Relaxed structures from a DFT study of interstitial B at the Lomer edge dislocation in Si (Fd-3m)

They can include metastable forms and reference structures, such as a clean host or a free molecule. Learned potentials proposed many of the starting structures, and made any amorphous part.

The defect in the dipole's cell (BSi560, charge +1), relaxed in r2SCAN:
561
Lattice="19.118 -19.3038 -1.9265 19.1181 19.3038 1.9234 0 0 15.3992" pbc="T T T"
Si 19.186 -17.247 0
Si 21.205 -15.865 -0.001
Si 17.374 -15.84 0
Si 15.889 -11.675 0
Si 19.623 -11.737 0
Si 23.464 -11.734 -0.001
Si 12.117 -11.555 0.001
Si 25.446 -10.373 -0.002
Si 10.193 -10.281 0
Si 14.044 -10.292 0
Si 17.781 -10.314 0.001
Si 21.549 -10.343 0
Si 8.276 -6.465 0
Si 12.118 -6.466 0
Si 15.829 -6.306 0.001
Si 19.54 -6.181 0.004
Si 23.402 -6.166 0
Si 27.362 -6.057 -0.009
Si 31.309 -6.082 -0.024
Si 10.197 -5.233 0
Si 6.493 -5.016 0
Si 13.902 -5.017 0
Si 17.583 -4.81 0
Si 21.409 -4.79 0.007
Si 25.303 -4.748 -0.005
Si 33.346 -4.748 -0.009
Si 29.36 -4.649 -0.046
Si 9.005 -1.24 0
Si 11.386 -1.242 0
Si 5.409 -0.762 0.001
Si 14.977 -0.762 -0.001
Si 1.538 -0.705 0.001
Si 18.848 -0.704 0
Si 22.718 -0.658 0
Si 35.903 -0.665 -0.003
Si 26.677 -0.547 -0.001
Si 31.966 -0.548 -0.009
Si 27.228 -2.053 1.783
Si 23.968 2.27 1.814
Si 18.84 -18.591 1.924
Si 17.569 -14.485 1.924
Si 21.386 -14.495 1.924
Si 19.523 -13.106 1.924
Si 23.389 -13.136 1.923
Si 15.819 -12.988 1.925
Si 10.195 -9.001 1.925
Si 14.048 -9.007 1.925
Si 17.785 -8.977 1.925
Si 21.552 -8.951 1.925
Si 25.45 -8.939 1.924
Si 29.317 -8.939 1.922
Si 8.263 -7.739 1.925
Si 12.128 -7.74 1.925
Si 15.894 -7.619 1.925
Si 19.631 -7.554 1.926
Si 23.475 -7.567 1.925
Si 27.383 -7.496 1.921
Si 10.199 -3.988 1.925
Si 6.586 -3.716 1.925
Si 13.811 -3.716 1.925
Si 17.4 -3.453 1.925
Si 21.249 -3.41 1.934
Si 33.481 -3.353 1.919
Si 25.206 -3.347 1.923
Si 29.412 -3.218 1.857
Si 8.509 -2.474 1.925
Si 11.887 -2.473 1.925
Si 4.988 -2.094 1.926
Si 15.409 -2.092 1.924
Si 19.211 -2.042 1.927
Si 23.101 -1.984 1.934
Si 35.574 -2.021 1.921
Si 31.588 -1.914 1.905
Si 7.933 1.896 1.925
Si 12.441 1.896 1.924
Si 3.929 2.023 1.926
Si 16.434 2.027 1.923
Si 20.277 2.07 1.92
Si 34.501 2.098 1.923
Si 27.561 2.452 1.895
Si 30.978 2.484 1.911
Si 10.187 3.109 1.925
Si 6.036 3.343 1.925
Si 14.332 3.345 1.924
Si 18.267 3.448 1.924
Si 22.007 3.57 1.88
Si 32.909 3.73 1.924
Si 25.677 3.764 1.913
Si 29.269 3.975 1.939
Si 8.254 7.479 1.925
Si 12.129 7.478 1.923
Si 16.035 7.572 1.923
Si 19.864 7.589 1.919
Si 23.606 7.641 1.922
Si 27.377 7.763 1.922
Si 10.193 8.918 1.923
Si 14.056 8.929 1.922
Si 17.943 8.973 1.923
Si 21.716 9 1.923
Si 25.452 9.024 1.923
Si 23.683 13.002 1.923
Si 16.118 13.136 1.922
Si 19.979 13.116 1.924
Si 18.115 14.502 1.923
Si 21.93 14.494 1.924
Si 19.186 -17.247 3.849
Si 21.206 -15.865 3.849
Si 17.375 -15.841 3.849
Si 15.889 -11.675 3.849
Si 19.623 -11.738 3.849
Si 23.464 -11.734 3.848
Si 12.118 -11.555 3.849
Si 25.447 -10.373 3.848
Si 10.193 -10.281 3.85
Si 14.044 -10.292 3.849
Si 17.781 -10.314 3.849
Si 21.549 -10.344 3.848
Si 12.119 -6.466 3.849
Si 15.83 -6.305 3.849
Si 19.54 -6.183 3.849
Si 23.408 -6.16 3.848
Si 27.369 -6.052 3.848
Si 31.297 -6.06 3.847
Si 10.198 -5.233 3.85
Si 13.903 -5.018 3.849
Si 17.585 -4.81 3.849
Si 21.41 -4.795 3.849
Si 25.316 -4.747 3.848
Si 33.345 -4.745 3.848
Si 29.343 -4.606 3.848
Si 9.004 -1.24 3.849
Si 11.386 -1.242 3.85
Si 14.975 -0.761 3.849
Si 18.84 -0.698 3.85
Si 35.894 -0.667 3.847
Si 31.94 -0.572 3.848
B 26.023 0.416 3.849
Si 7.543 0.546 3.85
Si 12.839 0.548 3.849
Si 16.776 0.679 3.849
Si 34.078 0.764 3.848
Si 24.227 1.163 3.847
Si 28.087 1.222 3.848
Si 30.533 1.259 3.847
Si 10.188 4.57 3.849
Si 6.163 4.74 3.85
Si 14.211 4.742 3.85
Si 18.098 4.819 3.849
Si 21.888 4.869 3.849
Si 25.597 5.05 3.85
Si 33.006 5.029 3.848
Si 29.292 5.241 3.849
Si 8.226 6.032 3.85
Si 12.15 6.033 3.849
Si 16.1 6.173 3.849
Si 19.944 6.233 3.849
Si 23.665 6.333 3.849
Si 27.382 6.492 3.849
Si 31.219 6.473 3.848
Si 21.722 10.332 3.849
Si 25.456 10.305 3.849
Si 14.065 10.359 3.849
Si 17.952 10.359 3.849
Si 16.036 11.738 3.848
Si 23.612 11.691 3.849
Si 12.141 11.801 3.846
Si 19.877 11.751 3.849
Si 22.12 15.849 3.849
Si 18.297 15.87 3.849
Si 20.31 17.255 3.849
Si 8.276 -6.465 3.85
Si 6.493 -5.016 3.85
Si 27.269 -1.007 3.855
Si 5.408 -0.761 3.85
Si 1.534 -0.706 3.85
Si 22.732 -0.612 3.85
Si 3.598 0.67 3.85
Si 20.64 0.733 3.85
Si 18.845 -18.59 5.775
Si 17.571 -14.484 5.773
Si 21.388 -14.495 5.773
Si 19.525 -13.105 5.773
Si 23.39 -13.136 5.773
Si 15.82 -12.989 5.773
Si 10.196 -9.002 5.775
Si 14.049 -9.007 5.773
Si 17.785 -8.977 5.773
Si 21.552 -8.952 5.772
Si 25.45 -8.939 5.773
Si 29.317 -8.938 5.774
Si 8.264 -7.739 5.775
Si 12.129 -7.74 5.774
Si 15.894 -7.62 5.774
Si 19.631 -7.555 5.772
Si 23.474 -7.568 5.772
Si 27.382 -7.496 5.775
Si 10.199 -3.988 5.774
Si 6.586 -3.716 5.774
Si 13.811 -3.717 5.774
Si 17.4 -3.453 5.773
Si 21.25 -3.409 5.763
Si 33.481 -3.351 5.776
Si 25.204 -3.35 5.775
Si 29.412 -3.22 5.84
Si 8.509 -2.474 5.774
Si 11.888 -2.473 5.774
Si 4.988 -2.094 5.775
Si 15.408 -2.093 5.773
Si 19.211 -2.042 5.772
Si 23.101 -1.984 5.766
Si 35.574 -2.02 5.774
Si 31.588 -1.914 5.79
Si 7.934 1.896 5.774
Si 12.442 1.896 5.774
Si 3.93 2.023 5.775
Si 16.435 2.028 5.776
Si 20.277 2.071 5.78
Si 34.502 2.098 5.772
Si 27.562 2.455 5.8
Si 30.979 2.483 5.784
Si 10.188 3.11 5.774
Si 6.037 3.343 5.774
Si 14.333 3.346 5.775
Si 18.267 3.451 5.776
Si 22.008 3.568 5.818
Si 32.91 3.729 5.771
Si 25.678 3.765 5.787
Si 29.27 3.976 5.759
Si 8.254 7.479 5.775
Si 12.129 7.479 5.775
Si 16.035 7.572 5.776
Si 19.863 7.589 5.779
Si 23.606 7.641 5.776
Si 27.378 7.764 5.775
Si 10.193 8.919 5.774
Si 14.056 8.929 5.775
Si 17.942 8.974 5.776
Si 21.716 9 5.775
Si 25.453 9.024 5.775
Si 23.683 13.002 5.774
Si 16.117 13.137 5.775
Si 19.979 13.115 5.775
Si 18.115 14.501 5.774
Si 21.93 14.494 5.774
Si 27.225 -2.059 5.921
Si 23.972 2.268 5.883
Si 19.195 -17.246 7.699
Si 21.211 -15.865 7.698
Si 17.387 -15.839 7.699
Si 15.891 -11.676 7.698
Si 19.624 -11.737 7.698
Si 23.464 -11.734 7.698
Si 12.116 -11.561 7.694
Si 25.446 -10.373 7.698
Si 10.197 -10.28 7.702
Si 14.042 -10.296 7.695
Si 17.782 -10.314 7.698
Si 21.549 -10.343 7.697
Si 8.277 -6.464 7.7
Si 12.12 -6.465 7.698
Si 15.829 -6.308 7.699
Si 19.54 -6.181 7.693
Si 23.401 -6.167 7.698
Si 27.361 -6.057 7.705
Si 31.309 -6.081 7.72
Si 10.198 -5.233 7.699
Si 6.494 -5.015 7.699
Si 13.903 -5.017 7.698
Si 17.582 -4.812 7.698
Si 21.409 -4.79 7.691
Si 25.301 -4.75 7.703
Si 33.344 -4.745 7.703
Si 29.359 -4.649 7.744
Si 9.005 -1.24 7.699
Si 11.386 -1.242 7.7
Si 5.41 -0.761 7.7
Si 14.976 -0.762 7.699
Si 1.538 -0.705 7.7
Si 18.847 -0.704 7.699
Si 22.717 -0.659 7.7
Si 35.903 -0.665 7.698
Si 26.676 -0.548 7.699
Si 31.966 -0.548 7.704
Si 7.544 0.547 7.699
Si 12.841 0.547 7.699
Si 3.601 0.67 7.7
Si 16.781 0.674 7.698
Si 20.65 0.723 7.699
Si 24.506 0.789 7.688
Si 34.095 0.768 7.701
Si 28.126 1.237 7.714
Si 30.504 1.239 7.705
Si 10.189 4.57 7.7
Si 6.164 4.74 7.699
Si 14.212 4.742 7.701
Si 18.1 4.818 7.704
Si 21.878 4.885 7.741
Si 33.008 5.027 7.698
Si 25.606 5.057 7.715
Si 29.288 5.229 7.691
Si 8.227 6.032 7.7
Si 12.15 6.033 7.7
Si 16.101 6.172 7.701
Si 19.936 6.242 7.718
Si 23.668 6.332 7.703
Si 27.39 6.497 7.705
Si 31.217 6.464 7.689
Si 21.723 10.332 7.701
Si 25.457 10.305 7.7
Si 14.065 10.36 7.7
Si 17.953 10.359 7.702
Si 16.036 11.739 7.701
Si 23.613 11.691 7.699
Si 12.14 11.802 7.703
Si 19.878 11.751 7.7
Si 22.12 15.85 7.699
Si 18.297 15.871 7.699
Si 20.31 17.255 7.699
Si 18.846 -18.589 9.624
Si 17.576 -14.482 9.624
Si 21.39 -14.495 9.623
Si 19.528 -13.103 9.623
Si 23.391 -13.136 9.623
Si 15.824 -12.987 9.624
Si 10.199 -8.999 9.624
Si 14.044 -9.014 9.624
Si 17.785 -8.976 9.622
Si 21.549 -8.953 9.623
Si 25.446 -8.941 9.625
Si 29.314 -8.939 9.626
Si 8.266 -7.737 9.625
Si 12.131 -7.738 9.624
Si 15.89 -7.624 9.623
Si 19.631 -7.552 9.62
Si 23.47 -7.57 9.624
Si 27.376 -7.499 9.629
Si 10.196 -3.988 9.624
Si 6.585 -3.715 9.625
Si 13.807 -3.718 9.624
Si 17.391 -3.456 9.623
Si 21.219 -3.43 9.622
Si 25.163 -3.346 9.623
Si 33.466 -3.343 9.624
Si 29.325 -3.127 9.625
Si 8.508 -2.473 9.624
Si 11.885 -2.474 9.624
Si 4.987 -2.094 9.625
Si 15.403 -2.094 9.623
Si 19.199 -2.048 9.623
Si 23.06 -2.015 9.624
Si 35.569 -2.018 9.623
Si 27.058 -1.904 9.627
Si 31.57 -1.9 9.626
Si 7.936 1.896 9.624
Si 12.447 1.896 9.624
Si 3.934 2.023 9.625
Si 16.448 2.025 9.624
Si 20.304 2.062 9.626
Si 24.099 2.115 9.624
Si 34.519 2.103 9.624
Si 27.616 2.485 9.629
Si 30.999 2.482 9.625
Si 10.191 3.109 9.624
Si 6.04 3.343 9.624
Si 14.341 3.344 9.624
Si 18.287 3.443 9.624
Si 22.105 3.478 9.626
Si 25.698 3.734 9.625
Si 32.922 3.726 9.623
Si 29.308 3.994 9.623
Si 8.254 7.479 9.625
Si 12.129 7.478 9.625
Si 16.035 7.572 9.627
Si 19.861 7.595 9.639
Si 23.611 7.641 9.628
Si 27.383 7.765 9.63
Si 10.193 8.918 9.626
Si 14.056 8.929 9.627
Si 17.94 8.977 9.632
Si 21.719 8.999 9.627
Si 25.456 9.024 9.626
Si 23.683 13.004 9.623
Si 16.116 13.14 9.626
Si 19.979 13.118 9.624
Si 18.115 14.503 9.625
Si 21.93 14.496 9.624
Si 19.194 -17.246 11.549
Si 21.211 -15.865 11.548
Si 17.387 -15.838 11.548
Si 15.892 -11.674 11.549
Si 19.623 -11.737 11.549
Si 23.463 -11.735 11.548
Si 25.444 -10.377 11.548
Si 10.197 -10.279 11.547
Si 17.783 -10.311 11.549
Si 21.548 -10.344 11.549
Si 8.275 -6.464 11.55
Si 12.118 -6.466 11.55
Si 15.825 -6.309 11.548
Si 19.532 -6.189 11.548
Si 23.396 -6.167 11.548
Si 27.352 -6.043 11.548
Si 31.282 -6.047 11.548
Si 10.197 -5.233 11.549
Si 6.493 -5.015 11.55
Si 13.901 -5.018 11.549
Si 17.578 -4.813 11.548
Si 21.398 -4.801 11.549
Si 25.291 -4.744 11.548
Si 33.336 -4.741 11.548
Si 29.317 -4.585 11.548
Si 9.005 -1.24 11.549
Si 11.386 -1.242 11.549
Si 14.977 -0.762 11.548
Si 18.849 -0.705 11.549
Si 22.723 -0.661 11.549
Si 35.902 -0.664 11.547
Si 26.662 -0.545 11.548
Si 31.961 -0.544 11.548
Si 7.544 0.547 11.549
Si 12.843 0.547 11.549
Si 16.784 0.672 11.549
Si 20.657 0.716 11.549
Si 24.526 0.776 11.548
Si 34.095 0.769 11.547
Si 28.119 1.243 11.546
Si 30.501 1.245 11.547
Si 10.191 4.569 11.549
Si 6.165 4.739 11.549
Si 14.217 4.739 11.549
Si 18.11 4.812 11.548
Si 21.921 4.833 11.549
Si 25.606 5.037 11.549
Si 33.014 5.029 11.548
Si 29.309 5.243 11.548
Si 8.228 6.031 11.549
Si 12.154 6.03 11.549
Si 16.109 6.166 11.548
Si 19.966 6.21 11.549
Si 23.677 6.323 11.549
Si 27.391 6.481 11.548
Si 31.23 6.476 11.548
Si 21.724 10.336 11.549
Si 25.458 10.309 11.549
Si 17.948 10.368 11.55
Si 23.614 11.694 11.548
Si 19.877 11.753 11.549
Si 18.292 15.873 11.549
Si 22.118 15.85 11.549
Si 20.308 17.256 11.549
Si 12.116 -11.561 11.555
Si 14.042 -10.296 11.553
Si 5.41 -0.762 11.55
Si 1.538 -0.705 11.55
Si 3.601 0.671 11.55
Si 14.068 10.354 11.557
Si 16.032 11.743 11.551
Si 12.145 11.791 11.564
Si 18.845 -18.59 13.473
Si 17.57 -14.483 13.474
Si 21.387 -14.495 13.474
Si 19.524 -13.104 13.475
Si 23.389 -13.136 13.474
Si 15.82 -12.987 13.475
Si 10.195 -9.002 13.474
Si 14.048 -9.007 13.475
Si 17.785 -8.976 13.476
Si 21.55 -8.953 13.474
Si 25.446 -8.941 13.471
Si 29.315 -8.94 13.469
Si 8.263 -7.739 13.474
Si 12.128 -7.74 13.474
Si 15.893 -7.619 13.475
Si 19.631 -7.552 13.477
Si 23.471 -7.569 13.473
Si 27.377 -7.499 13.467
Si 10.196 -3.988 13.474
Si 6.585 -3.715 13.475
Si 13.808 -3.717 13.474
Si 17.39 -3.456 13.473
Si 21.219 -3.429 13.475
Si 25.164 -3.345 13.473
Si 33.466 -3.343 13.471
Si 29.326 -3.127 13.472
Si 8.508 -2.473 13.474
Si 11.885 -2.474 13.474
Si 4.987 -2.094 13.475
Si 15.404 -2.094 13.474
Si 19.2 -2.049 13.474
Si 23.061 -2.014 13.475
Si 35.569 -2.018 13.471
Si 27.059 -1.903 13.471
Si 31.57 -1.9 13.469
Si 7.936 1.896 13.474
Si 12.447 1.896 13.474
Si 3.934 2.023 13.475
Si 16.448 2.025 13.473
Si 20.305 2.062 13.472
Si 24.099 2.114 13.473
Si 34.519 2.103 13.471
Si 27.616 2.484 13.464
Si 30.999 2.482 13.469
Si 10.19 3.109 13.474
Si 6.04 3.343 13.474
Si 14.341 3.343 13.474
Si 18.287 3.443 13.473
Si 22.105 3.478 13.472
Si 25.697 3.734 13.473
Si 32.922 3.726 13.472
Si 29.308 3.994 13.473
Si 8.253 7.476 13.474
Si 12.13 7.475 13.473
Si 16.041 7.565 13.473
Si 19.862 7.594 13.458
Si 23.611 7.641 13.47
Si 27.383 7.765 13.466
Si 10.192 8.914 13.474
Si 14.063 8.916 13.473
Si 17.942 8.975 13.466
Si 21.719 8.999 13.471
Si 25.456 9.024 13.471
Si 23.682 13.004 13.473
Si 16.111 13.142 13.475
Si 19.977 13.118 13.474
Si 18.111 14.503 13.474
Si 21.928 14.496 13.474
Si 7.544 0.547 15.399
Si 12.841 0.548 15.399
Si 3.601 0.671 15.4
Si 16.782 0.674 15.399
Si 20.651 0.723 15.399
Si 24.507 0.791 15.41
Si 34.095 0.768 15.394
Si 28.127 1.237 15.38
Si 30.505 1.239 15.39
Si 10.188 4.569 15.399
Si 6.163 4.74 15.4
Si 14.212 4.741 15.398
Si 18.101 4.816 15.396
Si 21.877 4.886 15.355
Si 33.008 5.028 15.396
Si 25.606 5.056 15.384
Si 29.287 5.228 15.405
Si 8.226 6.031 15.399
Si 12.15 6.031 15.398
Si 16.103 6.168 15.399
Si 19.936 6.242 15.38
Si 23.668 6.332 15.395
Si 27.39 6.497 15.392
Si 31.216 6.464 15.406
Si 21.723 10.333 15.396
Si 25.457 10.305 15.397
Si 14.069 10.353 15.39
Si 17.954 10.358 15.396
Si 16.036 11.737 15.396
Si 23.613 11.691 15.397
Si 12.146 11.79 15.384
Si 19.878 11.751 15.397
Si 18.292 15.872 15.399
Si 22.118 15.85 15.399
Si 20.308 17.256 15.398
